Relaxed structures from a DFT study of an O vacancy near the interface of amorphous HfO2 on amorphous InGaZnO4

They can include metastable forms and reference structures, such as a clean host or a free molecule. Learned potentials proposed many of the starting structures, and made any amorphous part.

A reaction's end (Ga20H2Hf40In20O159Zn20, charge +2), relaxed in r2SCAN:
261
Lattice="11 0 0 0 11 0 0 0 26.3517" pbc="T T T"
O 7.862 1.047 0.071
O 6.044 8.402 0.1
In 1.72 9.323 0.231
O 4.367 5.701 0.442
O 5.184 0.088 0.47
Ga 0.862 4.346 0.717
O 3.433 8.277 0.673
In 9.529 2.159 0.894
O 10.37 5.595 0.876
Zn 5.25 2.018 1.004
O 0.217 7.965 1.129
O 7.618 9.776 1.543
Zn 6.988 7.506 1.567
O 7.183 5.433 1.678
In 4.855 9.574 1.829
In 1.896 1.056 1.911
In 9.702 9.581 1.853
O 0.76 10.301 1.859
O 0.756 2.848 1.98
O 1.841 5.378 1.988
Zn 7.274 0.593 2.1
O 3.673 2.173 2.202
Ga 8.997 5.509 2.229
In 3.628 6.628 2.182
O 8.787 7.457 2.296
O 6.609 2.416 2.405
Ga 0.66 6.788 2.49
O 9.265 0.845 2.634
O 9.224 3.662 2.636
O 5.367 7.744 2.76
O 3.221 10.465 2.832
Zn 2.965 3.803 2.87
Zn 6.183 4.221 2.861
O 1.998 7.832 3.166
O 5.854 10.85 3.435
O 4.529 4.929 3.48
O 10.463 5.935 3.64
Ga 1.647 9.635 3.574
Zn 4.253 0.961 3.713
In 0.115 3.855 3.776
Zn 8.152 2.472 3.863
O 10.336 9.298 3.925
O 1.241 0.633 4.098
O 7.692 5.957 4.522
In 9.117 7.617 4.487
In 10.201 0.382 4.571
O 2.014 3.996 4.564
In 5.824 7.127 4.691
Ga 6.826 10.356 4.883
O 3.726 6.887 5.01
O 7.274 8.622 5.027
O 10.177 2.624 5.149
O 6.811 3.251 5.104
O 8.177 0.65 5.228
O 3.775 1.723 5.416
In 3.642 4.853 5.518
O 2.111 9.485 5.453
Ga 7.286 4.816 5.917
In 2.052 0.637 6.087
Zn 5.456 2.168 6.086
Ga 3.051 8.082 6.177
O 5.67 5.629 6.343
O 6.023 0.079 6.408
O 9.931 7.561 6.437
O 10.97 10.761 6.487
Zn 0.415 8.839 6.687
Ga 10.626 3.043 6.882
O 4.741 8.567 6.86
Ga 7.764 0.989 7.066
O 0.147 4.758 7.232
O 8.374 4.938 7.412
Ga 9.854 6.07 7.439
O 1.821 7.503 7.406
O 3.239 4.553 7.526
O 0.98 1.927 7.596
Ga 4.9 10.232 7.596
O 6.491 2.238 7.748
O 9.21 2.161 7.742
Zn 5.59 7.028 7.694
O 3.181 10.864 7.804
Zn 1.717 5.684 8.048
O 8.494 10.64 8.103
In 10.45 0.41 8.435
O 7.143 7.362 8.805
O 0.708 9.601 8.83
In 7.855 3.448 8.946
Zn 1.972 2.394 9.109
Ga 4.198 4.581 9.127
O 10.516 6.582 9.168
O 5.758 10.543 9.204
O 4.564 6.523 9.251
In 7.645 9.238 9.266
Ga 2.458 10.088 9.334
Zn 5.498 1.627 9.433
O 3.829 2.744 9.529
O 6.048 4.417 9.67
Ga 0.081 8.24 9.896
O 2.469 5.551 10.041
O 3.775 9.074 10.155
O 9.413 3.855 10.289
O 2.03 0.508 10.392
O 7.234 2.043 10.397
O 9.425 8.798 10.445
O 10.088 0.85 10.46
In 6.402 6.295 10.461
Ga 3.312 7.26 10.516
Ga 9.81 5.598 10.571
O 1.274 2.966 10.88
O 1.505 7.994 11.076
Ga 5.144 10.182 11.142
In 8.264 0.496 11.274
O 7.091 9.723 11.314
O 5.029 1.056 11.417
O 8.29 6.235 11.384
Ga 1.83 4.632 11.544
Zn 0.556 0.247 11.631
In 3.166 1.924 11.584
O 0.115 5.297 11.831
O 4.75 6.756 11.879
Zn 6.344 2.604 12.064
In 10.351 3.126 12.066
O 3.494 3.982 12.096
In 8.832 8.157 12.352
O 10.863 9.686 12.596
O 4.621 9.597 12.813
Ga 4.571 5.184 12.858
Ga 1.03 8.181 12.944
O 7.533 1.316 13.043
O 10.726 1.397 13.129
O 6.184 4.254 13.055
O 2.542 0.891 13.292
O 2.059 6.522 13.364
O 10.435 7.283 13.395
O 1.163 3.729 13.514
Zn 7.851 5.498 13.501
O 7.318 7.402 13.504
Zn 5.578 8.095 13.461
H 6.953 10.008 13.571
O 9.475 4.357 13.784
Hf 0.243 5.523 14.091
H 7.341 9.724 14.149
Zn 3.366 10.248 14.115
Zn 10.266 10.648 14.085
Hf 1.366 1.992 14.495
O 1.905 8.788 14.546
O 4.316 5.484 14.671
Hf 7.194 0.965 14.956
O 5.484 2.221 15.207
Hf 2.97 7.063 15.208
O 4.728 8.125 15.251
O 8.852 10.83 15.361
O 0.572 0.217 15.498
Hf 5.652 4.205 15.463
O 7.381 5.069 15.452
O 1.649 5.575 15.791
O 10.187 5.916 15.819
O 8.303 2.328 15.857
O 2.768 2.514 15.879
O 10.986 2.709 15.905
O 5.887 10.767 15.905
O 3.204 10.65 16.024
Hf 9.152 4.218 16.158
Hf 9.919 1.102 16.607
Hf 4.361 1.175 16.644
Hf 1.296 9.693 16.74
Hf 5.751 8.927 16.834
O 7.46 8.003 16.93
O 2.346 7.834 17.05
O 10.745 8.211 17.092
O 5.421 4.343 17.381
Hf 0.543 6.363 17.397
Hf 1.706 3.324 17.504
O 10.837 4.3 17.628
O 10.457 10.569 17.818
O 8.265 4.652 17.894
O 5.011 7.359 17.949
O 5.796 1.469 18.058
Hf 9.009 8.739 18.15
O 9.294 1.95 18.319
O 3.42 2.279 18.297
Hf 6.713 6.092 18.256
O 2.209 10.273 18.356
O 2.061 5.137 18.528
O 5.033 9.908 18.541
O 7.925 10.396 18.537
O 0.973 1.959 18.675
Hf 3.493 8.487 19.072
Hf 5.187 3.202 19.193
O 8.081 7.207 19.24
Hf 9.788 3.76 19.304
O 10.548 6.131 19.282
Hf 9.648 0.392 19.675
Hf 2.506 0.829 19.746
O 1.624 7.777 19.68
Hf 6.277 0.238 19.765
O 5.801 5.289 19.771
O 9.953 8.985 19.961
O 6.809 2.5 20.184
O 4.523 1.261 20.388
Hf 1.347 5.771 20.36
O 8.565 4.769 20.489
O 0.497 0.168 20.633
O 2.958 9.921 20.63
O 0.369 4.043 20.703
O 4.228 7.59 20.686
O 9.657 2.197 20.771
O 4.125 3.814 20.807
O 8.075 0.155 20.922
Hf 9.234 6.653 20.929
Hf 0.746 9.119 21.075
O 2.232 2.011 21.407
O 5.958 9.908 21.45
Hf 4.638 5.703 21.636
O 0.13 7.017 21.737
Hf 7.525 3.538 21.767
Hf 0.34 2.251 21.9
O 7.908 7.812 21.875
O 2.507 5.909 21.978
Hf 4.104 2.327 22.343
O 6.489 5.19 22.31
Hf 4.156 9.217 22.285
Hf 7.875 9.763 22.407
O 2.058 8.667 22.609
O 10.067 9.549 22.563
O 4.002 0.219 22.848
O 8.934 5.588 22.834
O 6.143 2.419 22.885
O 5.069 7.378 23.105
O 4.129 4.286 23.225
O 8.707 2.875 23.274
O 0.583 0.82 23.456
O 0.399 3.412 23.527
Hf 1.514 6.939 23.461
Hf 7.237 6.71 23.571
O 8.5 0.101 24.017
O 7.239 8.752 24.12
O 3.253 2.118 24.309
Hf 9.675 4.415 24.366
Hf 10.383 10.412 24.383
O 3.942 9.262 24.515
O 6.107 0.297 24.564
Hf 7.298 1.981 24.591
O 0.074 6.017 24.599
O 2.937 6.332 24.706
Hf 4.112 0.239 24.881
O 5.88 5.835 24.895
O 0.595 8.622 24.89
Hf 1.189 2.055 25.012
Hf 3.988 4.338 25.195
O 8.487 6.334 25.243
Hf 4.568 7.413 25.321
O 8.228 3.593 25.627
O 5.562 3.058 25.738
Hf 7.256 10.021 25.797
O 10.782 0.791 25.926
O 10.734 3.331 25.925
Hf 10.146 7.272 25.879
O 9.287 9.246 25.916
O 2.247 3.685 26.018
O 2.371 0.391 26.119
Zn 6.842 4.817 26.239

A reaction's end (Ga20H2Hf40In20O159Zn20, charge +2), relaxed in r2SCAN:
261
Lattice="11 0 0 0 11 0 0 0 26.3517" pbc="T T T"
O 7.889 1.042 0.054
O 6.075 8.4 0.07
In 1.736 9.335 0.218
O 4.383 5.718 0.446
O 5.201 0.09 0.468
Ga 0.873 4.358 0.714
O 3.451 8.291 0.679
In 9.543 2.162 0.903
O 10.378 5.604 0.865
Zn 5.266 2.022 1.006
O 0.232 7.977 1.115
O 7.633 9.774 1.527
Zn 7.021 7.535 1.563
O 7.208 5.45 1.676
In 4.864 9.586 1.833
O 0.779 10.308 1.848
In 1.912 1.062 1.917
In 9.719 9.595 1.851
O 0.781 2.863 1.984
O 1.86 5.396 1.969
Zn 7.296 0.594 2.084
O 3.691 2.176 2.198
Ga 9.018 5.518 2.234
In 3.654 6.638 2.202
O 8.818 7.471 2.297
O 6.642 2.419 2.398
Ga 0.678 6.796 2.474
O 9.29 0.827 2.62
O 9.239 3.663 2.644
Zn 2.964 3.808 2.845
Zn 6.21 4.226 2.838
O 5.403 7.76 2.753
O 3.233 10.474 2.838
O 2.01 7.839 3.157
O 4.55 4.912 3.445
O 5.872 10.862 3.417
O 10.488 5.941 3.629
Ga 1.649 9.638 3.567
Zn 4.272 0.97 3.716
In 0.132 3.86 3.786
Zn 8.154 2.487 3.88
O 10.379 9.304 3.922
O 1.247 0.652 4.088
O 2.034 4.028 4.549
O 7.738 5.966 4.528
In 9.165 7.619 4.494
In 10.216 0.388 4.575
In 5.878 7.16 4.693
O 3.771 6.891 4.947
Ga 6.855 10.378 4.861
O 7.328 8.653 5.009
O 6.815 3.27 5.123
O 8.192 0.686 5.21
O 10.192 2.634 5.162
O 3.786 1.745 5.407
O 2.137 9.493 5.433
In 3.706 4.852 5.47
Ga 7.321 4.83 5.931
In 2.062 0.65 6.068
Zn 5.457 2.189 6.108
Ga 3.088 8.079 6.119
O 5.718 5.676 6.334
O 6.028 0.107 6.368
O 9.957 7.546 6.452
O 10.996 10.751 6.482
Zn 0.445 8.825 6.692
O 4.785 8.56 6.812
Ga 10.637 3.044 6.898
Ga 7.764 0.993 7.06
O 0.155 4.76 7.261
O 8.389 4.92 7.444
O 1.869 7.486 7.351
O 3.328 4.525 7.465
Ga 9.858 6.071 7.484
Ga 4.918 10.23 7.549
O 0.993 1.923 7.588
Zn 5.649 7.051 7.709
O 6.498 2.233 7.775
O 9.219 2.152 7.752
O 3.192 10.852 7.759
Zn 1.784 5.652 7.939
O 8.504 10.591 8.013
In 10.437 0.39 8.425
O 0.695 9.563 8.825
O 7.171 7.363 8.871
In 7.88 3.403 8.997
Zn 2.018 2.332 9.099
Ga 4.258 4.569 9.09
O 4.608 6.5 9.228
O 10.464 6.605 9.214
O 5.765 10.522 9.152
In 7.642 9.269 9.252
Ga 2.433 10.095 9.271
Zn 5.517 1.567 9.45
O 3.856 2.763 9.531
O 6.097 4.396 9.755
O 2.486 5.521 9.907
Ga 0.061 8.252 9.952
O 3.728 9.071 10.111
O 2.069 0.53 10.335
O 10.09 0.765 10.438
O 7.291 1.925 10.431
O 9.4 3.865 10.364
In 6.42 6.306 10.534
Ga 3.32 7.228 10.46
O 9.391 8.839 10.505
Ga 9.812 5.608 10.624
O 1.252 2.946 10.869
O 1.531 7.879 11.052
Ga 4.909 10.178 11.156
O 6.782 9.656 11.269
O 4.944 1.028 11.365
Ga 1.823 4.64 11.376
In 8.368 0.481 11.513
O 8.332 6.262 11.491
Zn 0.601 0.277 11.612
In 3.14 1.974 11.614
O 0.177 5.318 11.85
O 4.699 6.769 11.83
Zn 6.354 2.705 11.971
H 6.889 9.04 12.026
In 10.366 3.176 12.146
O 3.416 4.035 12.115
In 9.046 8.207 12.494
O 0.21 9.693 12.625
H 8.731 10.113 12.845
Ga 4.488 5.256 12.875
O 4.48 9.59 12.865
O 6.133 4.324 13.005
Ga 1.203 8.159 12.967
O 7.284 1.346 13.072
O 10.589 1.366 13.103
O 2.452 0.916 13.28
O 7.244 7.623 13.324
O 2.168 6.53 13.433
Zn 7.82 5.58 13.452
O 10.576 7.303 13.477
O 1.096 3.653 13.598
Zn 5.556 8.279 13.728
O 9.486 4.426 13.787
Zn 10.144 10.585 13.987
Hf 0.349 5.511 14.132
Zn 3.27 10.302 14.16
Hf 1.261 1.915 14.56
O 4.354 5.511 14.707
O 1.95 8.751 14.672
Hf 7.03 1.008 14.966
O 5.327 2.252 15.264
Hf 3.044 7.091 15.325
O 8.652 10.836 15.296
O 7.405 5.111 15.371
O 0.386 0.152 15.489
Hf 5.681 4.222 15.458
O 4.782 8.144 15.461
O 1.704 5.576 15.841
O 10.242 5.895 15.829
O 5.733 10.741 15.832
O 8.145 2.373 15.865
O 10.802 2.664 15.88
O 2.627 2.467 15.954
O 3.021 10.728 16.041
Hf 9.153 4.221 16.101
Hf 9.725 1.073 16.547
Hf 4.285 1.142 16.706
Hf 1.246 9.672 16.723
O 7.5 7.766 16.93
Hf 5.935 9.045 17.042
O 2.353 7.829 17.149
O 10.727 8.185 17.095
O 5.451 4.419 17.374
Hf 0.55 6.348 17.418
Hf 1.688 3.297 17.59
O 10.849 4.273 17.638
O 10.211 10.543 17.787
O 8.283 4.653 17.862
O 5.818 1.528 18.034
O 5.102 7.508 18.099
Hf 8.972 8.671 18.143
Hf 6.755 6.111 18.236
O 9.228 1.907 18.322
O 3.406 2.279 18.348
O 7.434 10.042 18.268
O 2.016 10.267 18.404
O 4.773 10.115 18.467
O 2.075 5.116 18.569
O 0.913 1.927 18.754
Hf 3.462 8.519 19.074
Hf 5.209 3.252 19.199
Hf 9.76 3.713 19.278
O 10.555 6.147 19.288
O 8.105 7.187 19.302
Hf 6.252 0.274 19.707
Hf 9.832 0.399 19.678
O 1.627 7.765 19.723
Hf 2.528 0.808 19.785
O 5.794 5.306 19.771
O 9.977 9.089 19.912
O 6.811 2.521 20.203
O 4.541 1.276 20.406
Hf 1.348 5.767 20.378
O 8.559 4.739 20.465
O 2.965 9.927 20.64
O 8.12 0.048 20.672
O 0.569 0.182 20.717
O 0.335 4.06 20.709
O 4.217 7.622 20.711
O 9.687 2.172 20.783
O 4.132 3.831 20.811
Hf 9.243 6.594 20.955
Hf 0.756 9.105 21.089
O 2.254 2.043 21.409
O 5.98 9.943 21.428
Hf 4.643 5.727 21.619
Hf 7.524 3.572 21.793
O 0.124 7.03 21.754
Hf 0.363 2.286 21.915
O 7.954 7.816 21.877
O 2.51 5.909 21.99
Hf 4.121 2.345 22.348
O 6.491 5.225 22.306
Hf 4.177 9.222 22.29
Hf 7.901 9.777 22.337
O 10.087 9.574 22.535
O 2.079 8.67 22.616
O 4.013 0.228 22.849
O 8.921 5.556 22.827
O 6.157 2.436 22.896
O 5.091 7.4 23.114
O 4.146 4.301 23.227
O 8.721 2.888 23.28
O 0.599 0.842 23.464
O 0.416 3.436 23.544
Hf 1.527 6.946 23.471
Hf 7.234 6.74 23.575
O 8.51 0.132 23.95
O 7.262 8.793 24.07
O 3.27 2.131 24.312
Hf 9.685 4.421 24.382
Hf 10.382 10.435 24.366
O 3.949 9.272 24.522
O 6.117 0.315 24.566
Hf 7.314 1.991 24.594
O 0.074 6.03 24.595
O 2.945 6.337 24.712
Hf 4.124 0.25 24.88
O 5.889 5.842 24.894
O 0.601 8.636 24.879
Hf 1.206 2.059 25.024
Hf 4.003 4.347 25.196
O 8.494 6.357 25.229
Hf 4.574 7.419 25.335
O 8.238 3.604 25.638
O 5.576 3.07 25.746
Hf 7.263 10.024 25.775
O 10.79 0.791 25.922
O 10.744 3.33 25.934
Hf 10.154 7.292 25.871
O 9.291 9.262 25.889
O 2.259 3.696 26.017
O 2.384 0.407 26.118
Zn 6.849 4.831 26.242

A reaction's end (Ga20H2Hf40In20O159Zn20, charge +2), relaxed in r2SCAN:
261
Lattice="11 0 0 0 11 0 0 0 26.3517" pbc="T T T"
O 7.917 1.037 0.053
O 6.1 8.393 0.061
In 1.758 9.328 0.226
O 4.4 5.714 0.442
O 5.224 0.08 0.462
Ga 0.886 4.355 0.714
O 3.475 8.285 0.677
O 10.377 5.584 0.837
In 9.567 2.155 0.912
Zn 5.279 2.013 1.003
O 0.255 7.959 1.113
O 7.647 9.767 1.522
Zn 7.036 7.529 1.562
O 7.223 5.445 1.667
In 4.883 9.581 1.835
O 0.792 10.298 1.843
In 1.923 1.054 1.918
In 9.732 9.584 1.851
O 0.792 2.858 1.982
O 1.87 5.394 1.967
Zn 7.314 0.586 2.085
O 3.702 2.167 2.189
Ga 9.034 5.507 2.22
In 3.671 6.623 2.207
O 8.836 7.462 2.283
O 6.661 2.411 2.387
Ga 0.699 6.797 2.486
O 9.311 0.809 2.611
O 9.249 3.652 2.643
O 5.417 7.75 2.746
Zn 2.974 3.796 2.847
Zn 6.222 4.216 2.821
O 3.248 10.469 2.832
O 2.032 7.841 3.155
O 4.562 4.89 3.433
O 5.884 10.857 3.409
O 10.498 5.931 3.616
Ga 1.665 9.638 3.571
Zn 4.287 0.966 3.712
In 0.14 3.851 3.788
Zn 8.161 2.472 3.886
O 10.391 9.287 3.916
O 1.262 0.637 4.083
O 2.042 4.025 4.548
O 7.741 5.951 4.513
In 9.17 7.606 4.49
In 10.224 0.377 4.567
In 5.879 7.149 4.689
O 3.773 6.853 4.925
Ga 6.864 10.368 4.856
O 7.334 8.639 4.985
O 6.817 3.231 5.129
O 8.195 0.678 5.198
O 10.201 2.616 5.153
O 3.782 1.755 5.39
O 2.153 9.476 5.435
In 3.726 4.816 5.479
Ga 7.322 4.803 5.901
In 2.079 0.642 6.071
Zn 5.442 2.171 6.133
Ga 3.091 8.042 6.099
O 5.709 5.627 6.302
O 6.018 0.094 6.354
O 9.965 7.519 6.443
O 0.019 10.736 6.45
Zn 0.458 8.794 6.674
O 4.795 8.528 6.767
Ga 10.634 3.022 6.896
Ga 7.747 0.978 7.058
O 0.137 4.741 7.259
O 1.875 7.426 7.32
O 8.382 4.885 7.416
O 3.349 4.462 7.485
Ga 9.835 6.057 7.494
Ga 4.946 10.179 7.548
O 1.002 1.914 7.585
O 9.197 2.147 7.735
Zn 5.662 7.018 7.666
O 6.463 2.202 7.802
O 3.23 10.845 7.76
Zn 1.791 5.592 7.906
O 8.496 10.543 7.942
In 10.416 0.349 8.368
O 7.248 7.287 8.721
O 0.698 9.518 8.76
In 7.858 3.422 8.961
Zn 1.988 2.308 9.139
Ga 4.258 4.542 9.134
O 5.831 10.409 9.141
O 4.589 6.472 9.176
O 10.442 6.565 9.222
In 7.663 9.211 9.222
Ga 2.41 10.096 9.245
Zn 5.52 1.451 9.502
O 3.852 2.742 9.599
O 6.098 4.413 9.921
O 2.461 5.487 9.915
Ga 0.043 8.229 9.898
O 3.65 8.998 10.049
O 2.025 0.508 10.326
O 10.091 0.753 10.332
O 7.256 1.972 10.402
Ga 3.259 7.181 10.436
O 9.386 8.827 10.438
O 9.275 3.912 10.451
In 6.372 6.462 10.488
Ga 9.737 5.656 10.674
O 1.221 2.917 10.909
O 1.46 7.903 11.066
O 6.423 8.777 11.075
Ga 4.875 9.942 11.149
O 4.864 0.772 11.268
Ga 1.808 4.599 11.39
O 8.276 6.371 11.522
Zn 0.535 0.315 11.584
In 8.472 0.767 11.594
In 3.179 1.902 11.62
Zn 6.514 3.124 11.793
O 4.578 6.729 11.783
O 0.16 5.329 11.853
H 6.688 8.478 11.984
In 10.339 3.27 12.209
O 3.375 3.984 12.196
In 9.01 8.336 12.445
H 8.247 10.182 12.478
O 0.003 9.71 12.616
O 10.29 1.352 12.946
Ga 4.411 5.294 12.895
O 4.436 9.568 12.931
O 7.191 1.68 13.029
Ga 1.107 8.188 12.953
O 6.11 4.483 13.08
O 2.262 0.938 13.257
O 2.108 6.57 13.432
O 7.274 7.746 13.443
Zn 7.774 5.741 13.518
O 10.491 7.327 13.464
O 0.998 3.669 13.654
O 9.41 4.527 13.809
Zn 5.63 8.467 13.904
Zn 10.111 10.634 14.02
Hf 0.307 5.576 14.147
Zn 3.17 10.355 14.126
O 1.871 8.814 14.631
Hf 1.217 1.968 14.666
O 4.293 5.55 14.741
Hf 6.92 1.111 14.86
O 8.549 10.902 15.16
O 5.205 2.273 15.304
Hf 3.003 7.16 15.295
O 7.347 5.189 15.44
O 0.302 0.208 15.498
Hf 5.636 4.252 15.455
O 4.748 8.183 15.542
O 10.544 2.644 15.711
O 1.681 5.673 15.83
O 5.716 10.761 15.802
O 7.959 2.414 15.897
O 10.215 5.918 15.866
O 2.502 2.558 16.036
O 2.934 10.815 16.011
Hf 9.102 4.245 16.058
Hf 9.571 1.091 16.511
Hf 1.198 9.729 16.744
Hf 4.314 1.078 16.778
O 7.503 7.808 16.937
O 2.333 7.903 17.136
O 10.711 8.21 17.111
Hf 5.934 9.086 17.064
O 5.443 4.441 17.384
Hf 0.55 6.378 17.419
O 10.935 4.229 17.581
Hf 1.794 3.364 17.759
O 10.17 10.578 17.752
O 8.322 4.675 17.869
O 5.872 1.548 18.059
Hf 6.779 6.128 18.204
O 5.126 7.572 18.15
Hf 8.967 8.701 18.159
O 9.242 1.943 18.31
O 7.417 10.074 18.294
O 3.465 2.264 18.391
O 4.696 10.217 18.372
O 1.973 10.315 18.421
O 2.135 5.218 18.595
O 0.946 1.975 18.853
Hf 3.45 8.553 19.068
Hf 5.272 3.278 19.209
Hf 9.815 3.743 19.248
O 10.565 6.114 19.274
O 8.131 7.194 19.298
Hf 6.31 0.334 19.742
Hf 9.88 0.441 19.668
O 1.617 7.805 19.718
Hf 2.567 0.816 19.823
O 5.836 5.329 19.759
O 9.995 9.143 19.904
O 6.853 2.526 20.226
O 4.586 1.286 20.44
O 8.587 4.733 20.445
Hf 1.368 5.819 20.405
O 3.004 9.942 20.634
O 8.174 0.084 20.685
O 0.592 0.203 20.747
O 0.394 4.085 20.7
O 4.211 7.636 20.706
O 9.72 2.213 20.773
O 4.165 3.846 20.802
Hf 9.254 6.575 20.951
Hf 0.751 9.132 21.108
O 2.294 2.055 21.436
O 6.019 9.95 21.416
Hf 4.67 5.742 21.61
O 0.13 7.041 21.749
Hf 7.589 3.587 21.812
Hf 0.395 2.311 21.913
O 7.99 7.812 21.878
O 2.533 5.93 22.006
O 6.515 5.232 22.293
Hf 4.206 9.224 22.287
Hf 7.936 9.778 22.334
Hf 4.164 2.359 22.357
O 10.116 9.569 22.542
O 2.098 8.687 22.609
O 4.043 0.23 22.85
O 8.931 5.515 22.812
O 6.201 2.456 22.902
O 5.118 7.401 23.101
O 4.171 4.312 23.222
O 8.771 2.872 23.296
O 0.614 0.853 23.463
O 0.451 3.449 23.545
Hf 1.549 6.968 23.485
Hf 7.25 6.739 23.571
O 8.535 0.127 23.948
O 7.281 8.798 24.06
O 3.305 2.138 24.319
Hf 9.711 4.421 24.397
Hf 10.406 10.442 24.377
O 3.977 9.267 24.515
O 6.141 0.321 24.564
Hf 7.346 1.99 24.598
O 0.09 6.039 24.584
O 2.961 6.345 24.716
Hf 4.148 0.246 24.879
O 5.906 5.842 24.889
O 0.626 8.637 24.881
Hf 1.232 2.057 25.023
Hf 4.02 4.345 25.193
O 8.516 6.36 25.208
Hf 4.595 7.418 25.338
O 8.254 3.609 25.639
O 5.595 3.074 25.751
Hf 7.281 10.023 25.773
O 10.819 0.784 25.926
O 10.764 3.314 25.931
Hf 10.17 7.292 25.87
O 9.312 9.26 25.887
O 2.273 3.702 26.014
O 2.407 0.402 26.113
Zn 6.852 4.82 26.24
